Relaxed structures: Ia-3 Dy2O3(110) on F-43m ZnTe(110)

2 cells of Dy2O3(110) on 6 of ZnTe(110), with [001] along [1-1-1]; the film is strained by −0.3% and −0.3% in the plane and +0.3% along its normal. The learned potential PET-MAD placed the film on the substrate, for up to three pairs of terminations. DFT then relaxed up to 6 Å on each side of the interface, with the rest of the substrate held and the rest of the film rigid, and the same atoms of each slab alone.

The interface (80 Dy, 120 O, 54 Te and 54 Zn atoms), relaxed in r2SCAN+rVV10:
308
Lattice="8.606 6.0853 0 -8.606 12.1707 0 0 0 50.4" pbc="T T F"
Te -2.155 4.4 6.57
Te 2.148 4.4 6.57
Te -6.458 10.485 6.57
Te -2.155 10.485 6.57
Te 2.148 10.485 6.57
Te -2.155 16.57 6.57
Zn -0.005 5.62 7.298
Zn 4.298 5.62 7.298
Zn -4.308 11.705 7.298
Zn -0.005 11.705 7.298
Zn 4.298 11.705 7.298
Zn -0.005 17.79 7.298
Zn -2.153 3.059 8.831
Zn 2.15 3.059 8.831
Zn -6.456 9.144 8.831
Zn -2.153 9.144 8.831
Zn 2.15 9.144 8.831
Zn -2.153 15.23 8.831
Te -0.003 1.528 8.935
Te -4.306 7.614 8.935
Te -0.003 7.614 8.935
Te 4.3 7.613 8.935
Te -4.306 13.699 8.935
Te -0.003 13.699 8.935
Te -2.151 4.547 11.039
Te 2.152 4.547 11.039
Te -6.454 10.633 11.039
Te -2.151 10.633 11.039
Te 2.152 10.633 11.039
Te -2.151 16.718 11.039
Zn 0.001 6.075 11.082
Zn 4.304 6.075 11.082
Zn -4.302 12.16 11.082
Zn 0.001 12.16 11.082
Zn 4.304 12.16 11.082
Zn 0.001 18.245 11.082
Te 0 1.521 13.205
Zn -2.151 3.043 13.205
Zn 2.152 3.043 13.205
Te -4.303 7.607 13.205
Te 0 7.607 13.205
Te 4.303 7.607 13.205
Zn -6.454 9.128 13.205
Zn -2.151 9.128 13.205
Zn 2.151 9.128 13.205
Te -4.303 13.692 13.205
Te 0 13.692 13.205
Zn -2.152 15.213 13.205
Zn 0 0 15.357
Te -2.151 4.564 15.357
Te 2.151 4.564 15.357
Te 6.454 4.564 15.357
Zn -4.303 6.085 15.357
Zn 0 6.085 15.357
Zn 4.303 6.085 15.357
Te -6.455 10.649 15.357
Te -2.152 10.649 15.357
Te 2.151 10.649 15.357
Zn -4.303 12.171 15.357
Zn 0 12.171 15.357
Te 0 1.521 17.508
Zn -2.151 3.043 17.508
Zn 2.152 3.043 17.508
Te -4.303 7.607 17.508
Te 0 7.607 17.508
Te 4.303 7.607 17.508
Zn -6.454 9.128 17.508
Zn -2.151 9.128 17.508
Zn 2.151 9.128 17.508
Te -4.303 13.692 17.508
Te 0 13.692 17.508
Zn -2.152 15.213 17.508
Te 6.472 4.599 19.649
Zn 0.027 6.025 19.591
Zn -4.276 6.062 19.626
Zn 4.286 6.075 19.636
Te -6.463 10.689 19.629
Te -2.146 10.684 19.622
Te 2.151 10.675 19.62
Zn 0.012 0.068 19.749
Te -2.133 4.516 19.669
Te 2.167 4.505 19.7
Zn -4.3 12.213 19.684
Zn -0.002 12.205 19.696
Te 0.039 7.61 21.689
Te -4.3 7.688 21.687
Zn -2.102 9.138 21.732
Zn 2.086 15.202 21.716
Zn -2.042 2.952 21.812
Te 4.289 7.649 21.772
Zn 2.112 9.224 21.801
Zn -2.067 15.265 21.791
Zn 2.103 3.018 21.919
Te -0.02 13.654 21.916
Te -4.26 13.752 21.852
Te 0.05 1.413 22.055
Zn -0.015 5.631 23.305
Zn 4.267 5.626 23.342
Zn -4.195 11.697 23.44
Zn 4.271 11.834 23.36
Te -6.4 10.469 23.942
Te -2.21 4.464 23.961
Te -2.067 10.398 23.972
Te 2.107 10.647 23.955
Te -2.036 16.754 24.024
Te 2.125 4.452 24.164
Zn -0.206 12.274 24.212
Zn -8.399 12.14 24.504
O -0.391 12.997 25.962
O 0.557 0.393 26.33
Dy 4.987 6.052 26.625
Dy -3.525 9.111 26.579
O -0.748 3.67 26.739
O 4.99 8.258 26.686
O 0.649 9.503 26.653
O -3.271 6.958 26.85
Dy 2.775 8.693 26.769
O -3.595 11.395 26.761
Dy -5.756 11.687 26.815
Dy -1.526 14.817 26.75
Dy -1.506 5.669 26.867
O 2.942 6.385 26.938
Dy 1.1 2.584 26.999
Dy 1.128 11.632 27.018
O -5.496 13.794 27.015
O 5.359 3.925 27.065
O -5.508 9.409 27.097
O 3.128 10.768 27.134
O -0.223 15.754 28.134
O -0.219 6.659 28.243
Dy 6.45 8.73 28.215
O 6.256 6.403 28.347
O -2.352 9.405 28.38
Dy -2.23 11.696 28.382
O 2.16 3.843 28.512
Dy 4.147 12.024 28.51
O 2.111 12.989 28.527
Dy -4.465 14.968 28.51
Dy -0.186 17.999 28.511
O -2.437 4.858 28.647
Dy -0.124 8.895 28.572
O -2.326 13.901 28.552
O 0.019 1.935 28.822
Dy 1.881 6.032 28.822
O -0.088 11.2 28.827
O -6.616 11.42 28.822
Dy 1.874 15.156 28.831
O 2.046 8.342 28.852
Dy -1.361 6.054 30.243
Dy -1.37 15.172 30.201
O 5.453 8.387 30.27
O 3.082 10.912 30.306
O -3.205 11.424 30.288
O -5.519 13.933 30.311
Dy 1.218 2.985 30.444
O 5.12 3.836 30.38
Dy 5.515 6.058 30.445
O -3.508 6.908 30.409
O 3.321 6.369 30.536
Dy -3.108 9.069 30.476
O -5.309 9.43 30.544
Dy 1.22 12.133 30.455
O 0.654 5.165 30.616
O -0.947 8.21 30.625
O 0.639 14.314 30.63
O -0.911 17.344 30.552
Dy 3.248 8.715 30.679
Dy -5.413 11.752 30.696
O -0.151 2.137 31.998
O -0.151 11.265 31.998
O -2.056 5.057 32.085
Dy 4.297 11.745 32.075
O -2.056 14.185 32.085
Dy -4.309 14.788 32.075
O 1.691 8.095 32.234
O -6.915 11.138 32.234
Dy 2.007 5.846 32.318
Dy 6.309 8.891 32.317
Dy -2.297 11.934 32.317
Dy 2.007 14.975 32.318
O 2.322 3.6 32.404
O 2.322 12.728 32.404
Dy 8.322 6.039 32.561
O 6.069 6.64 32.551
Dy -0.284 9.081 32.561
O 4.165 9.56 32.637
O -2.537 9.683 32.551
O -4.441 12.603 32.637
Dy 0.794 2.997 33.949
Dy 0.794 12.125 33.949
O -3.654 6.513 34.039
O 3.354 6.514 34.029
O -5.253 9.557 34.029
O -3.654 15.641 34.039
O 0.708 5.321 34.112
O 0.708 14.449 34.112
Dy -1.501 5.651 34.192
Dy 2.809 8.696 34.193
Dy -5.797 11.738 34.193
Dy -1.501 14.779 34.192
O -1.404 3.331 34.346
O -1.075 7.845 34.273
O -1.404 12.459 34.346
O -1.075 16.973 34.273
O 0.935 0.81 34.357
Dy 5.371 5.656 34.437
Dy -3.235 8.699 34.437
O 0.935 9.938 34.357
O 4.077 9.688 35.746
O -4.529 12.731 35.746
O 1.954 3.33 35.835
Dy 2.138 5.654 35.824
O 1.954 12.458 35.835
Dy 2.138 14.782 35.824
O 6.448 6.893 35.982
O -2.157 9.936 35.982
Dy -0.143 8.89 36.068
Dy 4.158 11.935 36.068
Dy -4.448 14.977 36.068
Dy -0.143 18.018 36.068
O 1.872 7.844 36.155
O -6.734 10.887 36.155
O -2.244 5.324 36.299
Dy 6.177 9.085 36.309
Dy -2.429 12.128 36.309
O -2.244 14.452 36.299
O 4.239 5.052 36.389
O -4.367 8.095 36.389
Dy 2.948 9.084 37.699
Dy -5.658 12.126 37.699
O 1.114 5.322 37.788
O -1.224 7.843 37.778
O 1.114 14.45 37.788
O -1.224 16.971 37.778
O 0.786 0.81 37.862
Dy 1.211 3.002 37.943
Dy 5.509 6.043 37.942
Dy -3.097 9.085 37.942
O 0.786 9.938 37.862
Dy 1.211 12.13 37.943
O -0.999 3.334 38.023
O -0.999 12.462 38.023
O 4.964 8.226 38.105
O -3.642 11.269 38.105
O 3.365 11.27 38.097
O -5.241 14.313 38.097
Dy -1.084 5.654 38.186
Dy -1.084 14.782 38.186
O 4.16 5.163 39.489
O -4.446 8.206 39.489
O 2.249 8.105 39.583
Dy 0.004 8.701 39.583
O -6.357 11.148 39.583
Dy 0.004 17.829 39.583
O -2.614 5.053 39.751
Dy 2 5.849 39.801
Dy 6.324 8.896 39.812
Dy -2.282 11.939 39.812
O -2.614 14.181 39.751
Dy 2 14.977 39.801
O 6.639 6.647 39.885
O -1.967 9.69 39.885
Dy 4.011 3.007 40.035
Dy 4.011 12.135 40.035
O 1.763 3.598 40.078
O 1.763 12.726 40.078
O -0.152 6.509 40.153
O -0.152 15.637 40.153
Dy 5.138 6.067 41.462
Dy -3.468 9.11 41.462
O 0.683 9.593 41.534
O -7.923 12.635 41.534
O -0.946 3.465 41.57
O 5.022 8.355 41.567
O -3.584 11.398 41.567
O -0.946 12.593 41.57
Dy 2.832 8.718 41.715
Dy -5.774 11.76 41.715
Dy -1.493 5.635 41.793
O 2.896 6.385 41.81
O -5.71 9.428 41.81
O 3.231 10.936 41.831
O -5.375 13.979 41.831
Dy -1.493 14.763 41.793
O 5.231 3.85 41.866
O -3.375 6.893 41.866
Dy 1.092 2.689 42.108
Dy 1.092 11.817 42.108
O -0.162 6.637 43.216
O -0.162 15.765 43.216
O 6.327 6.383 43.252
Dy 6.52 8.654 43.276
O -2.279 9.426 43.252
Dy -2.086 11.697 43.276
Dy 4.197 11.972 43.426
Dy -4.409 15.015 43.426
Dy -0.114 8.947 43.458
Dy -0.114 18.075 43.458
O 2.313 3.983 43.567
O -2.687 4.643 43.608
Dy 1.831 6.141 43.643
O 2.313 13.111 43.567
O -2.687 13.771 43.608
Dy 1.831 15.269 43.643
O -0.082 1.963 43.825
O 2.08 8.303 43.761
O -0.082 11.091 43.825
O -6.526 11.346 43.761

The strained slab of Ia-3 Dy2O3(110) alone (80 Dy and 120 O atoms), relaxed in r2SCAN+rVV10:
200
Lattice="8.606 6.0853 0 -8.606 12.1707 0 0 0 30.72" pbc="T T F"
O 0.671 9.457 6.746
O -7.935 12.5 6.746
O -0.782 3.628 6.771
Dy 4.987 6.059 6.789
O 4.983 8.251 6.835
Dy -3.619 9.102 6.789
O -3.623 11.293 6.835
O -0.782 12.756 6.771
O 5.36 3.891 6.974
Dy -1.502 5.628 7.021
O -3.246 6.934 6.974
Dy 2.774 8.684 6.999
Dy -5.832 11.727 6.999
Dy -1.502 14.756 7.021
O 2.946 6.355 7.095
O -5.66 9.398 7.095
Dy 1.043 2.48 7.189
O 3.126 10.786 7.157
Dy 1.043 11.608 7.189
O -5.48 13.828 7.157
O -0.221 6.615 8.384
Dy 6.442 8.708 8.378
Dy -2.164 11.75 8.378
O -0.221 15.743 8.384
O 6.233 6.363 8.511
O -2.373 9.406 8.511
Dy 4.131 11.977 8.633
Dy -4.475 15.02 8.633
O 2.119 3.838 8.666
Dy -0.155 8.865 8.702
O 2.119 12.966 8.666
Dy -0.155 17.993 8.702
O -2.425 4.831 8.782
O -2.425 13.959 8.782
O -0.04 1.963 9.03
Dy 1.875 6.009 8.994
O 2.035 8.341 9.018
O -0.04 11.091 9.03
O -6.571 11.383 9.018
Dy 1.875 15.137 8.994
Dy -1.37 6.051 10.397
O 5.45 8.391 10.422
O 3.104 10.901 10.443
O -3.156 11.434 10.422
O -5.502 13.944 10.443
Dy -1.37 15.178 10.397
O 5.103 3.862 10.535
O -3.503 6.904 10.535
Dy 1.229 2.989 10.614
Dy 5.521 6.056 10.624
Dy -3.085 9.098 10.624
Dy 1.229 12.117 10.614
O 3.319 6.375 10.691
O -5.287 9.417 10.691
O 0.657 5.172 10.784
O -0.931 8.204 10.765
O 0.656 14.3 10.784
O -0.931 17.332 10.765
Dy 3.249 8.712 10.852
Dy -5.356 11.755 10.852
O -0.14 2.141 12.159
O -2.045 5.061 12.245
O -0.14 11.269 12.159
Dy 4.308 11.749 12.236
O -2.045 14.189 12.245
Dy -4.298 14.792 12.236
O 1.702 8.099 12.395
O -6.904 11.142 12.395
Dy 2.018 5.851 12.479
Dy 6.321 8.895 12.478
Dy -2.285 11.938 12.478
Dy 2.018 14.979 12.479
O 2.333 3.604 12.565
O 2.333 12.732 12.565
Dy 8.333 6.043 12.722
O 6.08 6.644 12.711
Dy -0.273 9.085 12.722
O -2.526 9.687 12.711
O 4.176 9.564 12.798
O -4.429 12.607 12.798
Dy 0.805 3.001 14.109
Dy 0.805 12.129 14.109
O -3.643 6.517 14.2
O 3.365 6.518 14.19
O -5.241 9.561 14.19
O -3.643 15.645 14.2
O 0.719 5.325 14.272
O 0.72 14.453 14.272
Dy -1.49 5.655 14.353
O -1.064 7.849 14.434
Dy 2.82 8.7 14.354
Dy -5.786 11.742 14.354
Dy -1.49 14.783 14.353
O -1.063 16.977 14.434
O 0.946 0.815 14.517
O -1.393 3.335 14.507
O 0.946 9.943 14.517
O -1.393 12.463 14.507
Dy 5.382 5.66 14.597
Dy -3.224 8.703 14.597
O 4.088 9.692 15.907
O -4.518 12.735 15.907
O 1.965 3.334 15.996
Dy 2.149 5.658 15.985
O 1.965 12.462 15.996
Dy 2.149 14.786 15.985
O 6.46 6.897 16.143
O -2.146 9.94 16.143
Dy -0.132 8.894 16.229
Dy 4.169 11.939 16.228
Dy -4.437 14.982 16.228
Dy -0.132 18.022 16.229
O 1.883 7.848 16.316
O -6.723 10.891 16.316
O 4.25 5.056 16.549
O -2.233 5.328 16.459
O -4.355 8.099 16.549
Dy 6.188 9.089 16.47
Dy -2.418 12.132 16.47
O -2.233 14.456 16.459
O 1.125 5.326 17.948
O -1.213 7.847 17.938
Dy 2.959 9.088 17.86
Dy -5.647 12.13 17.86
O 1.125 14.454 17.948
O -1.213 16.975 17.938
O 0.797 0.814 18.023
O 0.797 9.942 18.023
Dy 1.222 3.006 18.103
Dy 5.521 6.047 18.102
Dy -3.085 9.089 18.102
Dy 1.222 12.134 18.103
O -0.988 3.338 18.184
O -0.988 12.466 18.184
Dy -1.073 5.658 18.347
O 4.975 8.23 18.266
O -3.631 11.273 18.266
O 3.376 11.274 18.257
O -5.23 14.317 18.257
Dy -1.073 14.786 18.347
O 4.171 5.168 19.649
O -4.435 8.21 19.649
O 2.26 8.109 19.744
Dy 0.015 8.705 19.743
O -6.346 11.152 19.744
Dy 0.015 17.833 19.743
O -2.603 5.057 19.912
O -2.603 14.185 19.912
Dy 2.012 5.853 19.962
O 6.65 6.651 20.046
Dy 6.335 8.9 19.973
O -1.956 9.694 20.046
Dy -2.271 11.943 19.973
Dy 2.012 14.981 19.962
Dy 4.023 3.011 20.195
O 1.774 3.602 20.239
Dy 4.023 12.139 20.195
O 1.774 12.73 20.239
O -0.141 6.513 20.313
O -0.141 15.641 20.313
Dy 5.149 6.071 21.623
Dy -3.457 9.114 21.623
O -0.935 3.469 21.731
O 5.033 8.359 21.728
O 0.694 9.597 21.694
O -3.573 11.402 21.728
O -7.912 12.639 21.694
O -0.935 12.597 21.731
Dy 2.843 8.722 21.876
Dy -5.763 11.764 21.876
O 5.242 3.854 22.027
Dy -1.482 5.639 21.953
O 2.907 6.389 21.97
O -3.364 6.897 22.027
O -5.699 9.432 21.97
O 3.242 10.941 21.992
O -5.364 13.983 21.992
Dy -1.482 14.767 21.953
Dy 1.103 2.693 22.268
Dy 1.103 11.821 22.268
O 6.338 6.388 23.412
O -0.151 6.641 23.376
Dy 6.532 8.658 23.436
O -2.268 9.43 23.412
Dy -2.075 11.701 23.436
O -0.151 15.769 23.376
Dy -0.103 8.951 23.619
Dy 4.209 11.976 23.587
Dy -4.397 15.019 23.587
Dy -0.103 18.079 23.619
O 2.324 3.988 23.728
O 2.324 13.116 23.728
O -2.676 4.647 23.768
Dy 1.842 6.145 23.804
O -2.676 13.775 23.768
Dy 1.842 15.273 23.804
O 2.091 8.307 23.921
O -6.515 11.35 23.921
O -0.071 1.967 23.985
O -0.071 11.095 23.985

The interface (80 Dy, 120 O, 54 Te and 54 Zn atoms), relaxed in r2SCAN+rVV10:
308
Lattice="8.606 6.0853 0 -8.606 12.1707 0 0 0 50.4" pbc="T T F"
Te -2.155 4.4 6.637
Te 2.148 4.4 6.637
Te -6.458 10.485 6.637
Te -2.155 10.485 6.637
Te 2.148 10.485 6.637
Te -2.155 16.57 6.637
Zn -0.005 5.62 7.365
Zn 4.298 5.62 7.365
Zn -4.308 11.705 7.365
Zn -0.005 11.705 7.365
Zn 4.298 11.705 7.365
Zn -0.005 17.79 7.365
Zn -2.153 3.059 8.898
Zn 2.15 3.059 8.898
Zn -6.456 9.144 8.898
Zn -2.153 9.144 8.898
Zn 2.15 9.144 8.898
Zn -2.153 15.23 8.898
Te -0.003 1.528 9.003
Te -4.306 7.614 9.003
Te -0.003 7.614 9.003
Te 4.3 7.613 9.003
Te -4.306 13.699 9.003
Te -0.003 13.699 9.003
Te -2.151 4.547 11.106
Te 2.152 4.547 11.106
Zn 0.001 6.075 11.15
Zn 4.304 6.075 11.15
Te -6.454 10.633 11.106
Te -2.151 10.633 11.106
Te 2.152 10.633 11.106
Zn -4.302 12.16 11.15
Zn 0.001 12.16 11.15
Zn 4.304 12.16 11.15
Te -2.151 16.718 11.106
Zn 0.001 18.245 11.15
Te 0 1.521 13.273
Zn -2.151 3.043 13.273
Zn 2.152 3.043 13.273
Te -4.303 7.607 13.273
Te 0 7.607 13.273
Te 4.303 7.607 13.273
Zn -6.454 9.128 13.273
Zn -2.151 9.128 13.273
Zn 2.151 9.128 13.273
Te -4.303 13.692 13.273
Te 0 13.692 13.273
Zn -2.152 15.213 13.273
Zn 0 0 15.424
Te -2.151 4.564 15.424
Te 2.151 4.564 15.424
Te 6.454 4.564 15.424
Zn -4.303 6.085 15.424
Zn 0 6.085 15.424
Zn 4.303 6.085 15.424
Te -6.455 10.649 15.424
Te -2.152 10.649 15.424
Te 2.151 10.649 15.424
Zn -4.303 12.171 15.424
Zn 0 12.171 15.424
Te 0 1.521 17.576
Zn -2.151 3.043 17.576
Zn 2.152 3.043 17.576
Te -4.303 7.607 17.576
Te 0 7.607 17.576
Te 4.303 7.607 17.576
Zn -6.454 9.128 17.576
Zn -2.151 9.128 17.576
Zn 2.151 9.128 17.576
Te -4.303 13.692 17.576
Te 0 13.692 17.576
Zn -2.152 15.213 17.576
Te 2.109 4.541 19.747
Te -2.151 4.564 19.731
Te 6.473 4.631 19.668
Zn -0.007 6.113 19.744
Zn 4.258 6.065 19.699
Te -6.445 10.664 19.673
Te 2.182 10.653 19.718
Zn -4.278 12.144 19.678
Zn 0.008 12.137 19.676
Zn 0.026 0.057 19.795
Zn -4.278 6.129 19.798
Te -2.137 10.611 19.765
Te -4.278 13.836 21.692
Zn -6.343 9.115 21.785
Zn 6.489 9.062 21.826
Te 0.045 13.756 21.76
Zn -2.094 15.284 21.78
Zn 2.048 3.018 21.932
Te 0.021 7.625 21.937
Te 4.28 7.582 21.868
Zn 2.169 9.18 21.901
Te -4.253 7.563 22.047
Zn -2.156 9.136 21.984
Te -0.04 1.419 22.067
Zn 0.021 11.769 23.349
Zn -4.215 11.922 23.348
Zn 4.246 5.549 23.449
Zn 0.028 5.63 23.61
Te -6.388 10.715 23.814
Te -2.192 4.368 24.061
Te 2.225 10.639 24.075
Te -2.175 16.507 24.076
Te 2.131 4.309 24.206
Te -2.158 10.648 24.202
Zn -4.276 6.207 24.424
Zn -0.088 18.047 24.369
O -3.887 6.945 26.142
O -0.092 0.259 26.237
O 1.991 6.541 26.545
Dy 0.156 2.497 26.606
O -6.541 9.559 26.645
O -0.146 9.258 26.66
Dy 0.065 11.452 26.684
Dy 2.044 8.697 26.838
O 4.575 3.821 26.889
Dy -2.175 5.673 26.928
Dy -6.45 11.738 26.87
O -0.341 13.627 26.872
Dy -2.255 14.771 26.882
O -0.298 4.588 26.995
Dy -4.531 8.975 26.996
Dy 4.002 5.913 27.096
O 4.19 8.179 27.118
O -4.362 11.226 27.087
O 2.041 1.839 27.237
O 2.029 10.998 27.284
Dy 0.88 5.883 28.347
Dy 0.862 14.913 28.254
O -0.924 2.074 28.425
O -3.305 4.687 28.431
O -0.977 11.222 28.549
O -3.282 13.753 28.477
O -1.276 15.835 28.471
Dy 3.454 2.861 28.581
Dy 7.738 5.889 28.572
O -1.316 6.721 28.579
O -5.638 7.986 28.706
Dy -0.877 8.917 28.663
O -3.094 9.241 28.733
Dy 3.378 11.911 28.668
O 2.894 5.055 28.819
O 5.555 6.228 28.762
O 1.273 8.067 28.831
Dy 5.427 8.504 28.845
O -7.37 11.132 28.76
Dy -3.179 11.546 28.887
O 2.086 1.967 30.221
O 2.095 11.107 30.229
O 0.172 4.886 30.294
Dy -2.067 5.473 30.313
O 0.196 14.024 30.277
Dy -2.057 14.62 30.278
O 3.93 7.937 30.438
O -4.704 10.956 30.439
Dy -0.046 2.639 30.503
Dy 4.254 5.682 30.532
Dy -4.371 8.71 30.509
Dy -0.072 11.775 30.544
O 4.567 3.434 30.594
O -4.052 6.46 30.614
O 8.267 6.45 30.697
Dy -6.674 11.962 30.747
O -2.208 3.311 30.814
Dy 1.945 8.913 30.771
O -0.291 9.538 30.784
O -2.217 12.469 30.85
Dy 3.028 2.831 32.147
Dy 3.028 11.959 32.147
O -1.42 6.349 32.236
O 5.589 6.351 32.225
O -3.017 9.394 32.225
O -1.42 15.477 32.236
O 2.944 5.155 32.31
O -5.662 8.197 32.31
Dy 0.735 5.484 32.39
Dy 5.041 8.53 32.39
Dy -3.565 11.573 32.39
Dy 0.735 14.612 32.39
O 0.828 3.166 32.544
O 1.159 7.678 32.471
O -7.447 10.721 32.471
O 0.828 12.294 32.544
Dy 7.606 5.49 32.634
Dy -1 8.532 32.634
O 3.165 9.773 32.553
O -5.441 12.816 32.553
O -2.298 3.437 33.944
O -2.298 12.565 33.944
O 4.19 3.164 34.031
Dy 4.372 5.489 34.022
Dy -4.234 8.532 34.022
O 4.19 12.293 34.031
O 0.076 0.644 34.18
O 0.076 9.772 34.18
Dy -2.214 5.683 34.264
Dy 2.091 8.725 34.264
Dy -6.515 11.768 34.264
Dy -2.214 14.811 34.264
O 4.104 7.679 34.351
O -4.502 10.722 34.351
Dy -0.195 2.835 34.507
O -0.012 5.16 34.497
Dy -0.195 11.963 34.507
O -0.012 14.287 34.497
O 6.476 4.885 34.584
O -2.13 7.928 34.584
Dy 5.182 8.919 35.895
Dy -3.424 11.961 35.895
O 3.349 5.156 35.986
O 1.013 7.678 35.975
O -5.257 8.199 35.986
O 1.013 16.805 35.975
Dy 3.445 2.839 36.139
Dy 7.743 5.875 36.14
Dy -0.863 8.918 36.14
O 3.019 9.774 36.058
Dy 3.445 11.967 36.139
O -5.587 12.816 36.058
O 1.234 3.168 36.219
O 1.234 12.296 36.219
O -3.006 5.017 36.293
O 7.196 8.056 36.303
O -1.41 11.099 36.303
O -3.006 14.145 36.293
Dy 1.149 5.489 36.383
Dy 1.149 14.617 36.383
O 6.385 5.011 37.693
O -2.221 8.054 37.693
O 4.481 7.936 37.782
Dy 2.229 8.537 37.77
O -4.125 10.978 37.782
Dy -6.377 11.58 37.77
O -0.377 4.886 37.929
O -0.377 14.014 37.929
Dy -0.062 2.638 38.014
Dy 4.24 5.683 38.014
Dy -4.366 8.726 38.014
Dy -0.062 11.766 38.014
O 0.252 0.39 38.101
O 0.252 9.518 38.101
O 4 3.43 38.245
O 4 12.558 38.245
Dy -2.353 5.873 38.256
O 2.095 6.355 38.335
O -6.511 9.398 38.335
Dy -2.352 15.001 38.256
Dy 7.313 5.864 39.649
Dy -1.293 8.907 39.649
O 1.301 3.317 39.712
O 2.886 9.415 39.73
O 1.301 12.445 39.712
O -5.72 12.458 39.73
O -1.367 2.119 39.799
O -1.367 11.247 39.799
Dy 0.733 5.507 39.889
Dy 5.038 8.525 39.873
Dy -3.568 11.568 39.873
Dy 0.733 14.635 39.889
O -3.148 4.634 39.974
O -3.148 13.762 39.974
Dy 3.324 2.447 40.103
O 5.104 6.19 40.075
O -1.148 6.72 40.05
O -3.502 9.233 40.075
Dy 3.324 11.575 40.103
O -1.148 15.848 40.05
O -0.085 0.154 41.481
Dy 0.077 2.483 41.514
O 2.001 6.521 41.471
O -0.085 9.282 41.481
O -6.606 9.563 41.471
Dy 0.077 11.611 41.514
O 4.388 3.672 41.72
O -4.218 6.714 41.72
O -0.17 4.652 41.836
Dy 2.108 8.753 41.804
Dy -6.498 11.796 41.804
O -0.17 13.78 41.836
Dy -2.177 5.657 41.87
Dy -2.177 14.785 41.87
O 4.328 8.224 41.996
O -4.278 11.267 41.996
O 2.179 1.877 42.117
Dy 4.124 5.872 42.129
Dy -4.482 8.915 42.129
O 2.179 11.005 42.117
Dy 0.911 6.011 43.332
Dy 0.911 15.139 43.332
O -0.964 2.132 43.423
O -1.17 6.825 43.361
O -0.964 11.26 43.423
O -1.17 15.953 43.361
Dy 3.455 2.863 43.496
Dy 7.784 5.891 43.514
Dy -0.822 8.933 43.514
Dy 3.455 11.991 43.496
O 5.199 10.689 43.551
O -3.407 13.732 43.551
O 5.579 6.34 43.681
Dy 5.592 8.526 43.717
O -3.027 9.383 43.681
Dy -3.014 11.569 43.717
O 2.727 4.854 43.75
O 1.282 8.165 43.758
O -7.324 11.208 43.758
O 2.727 13.982 43.75
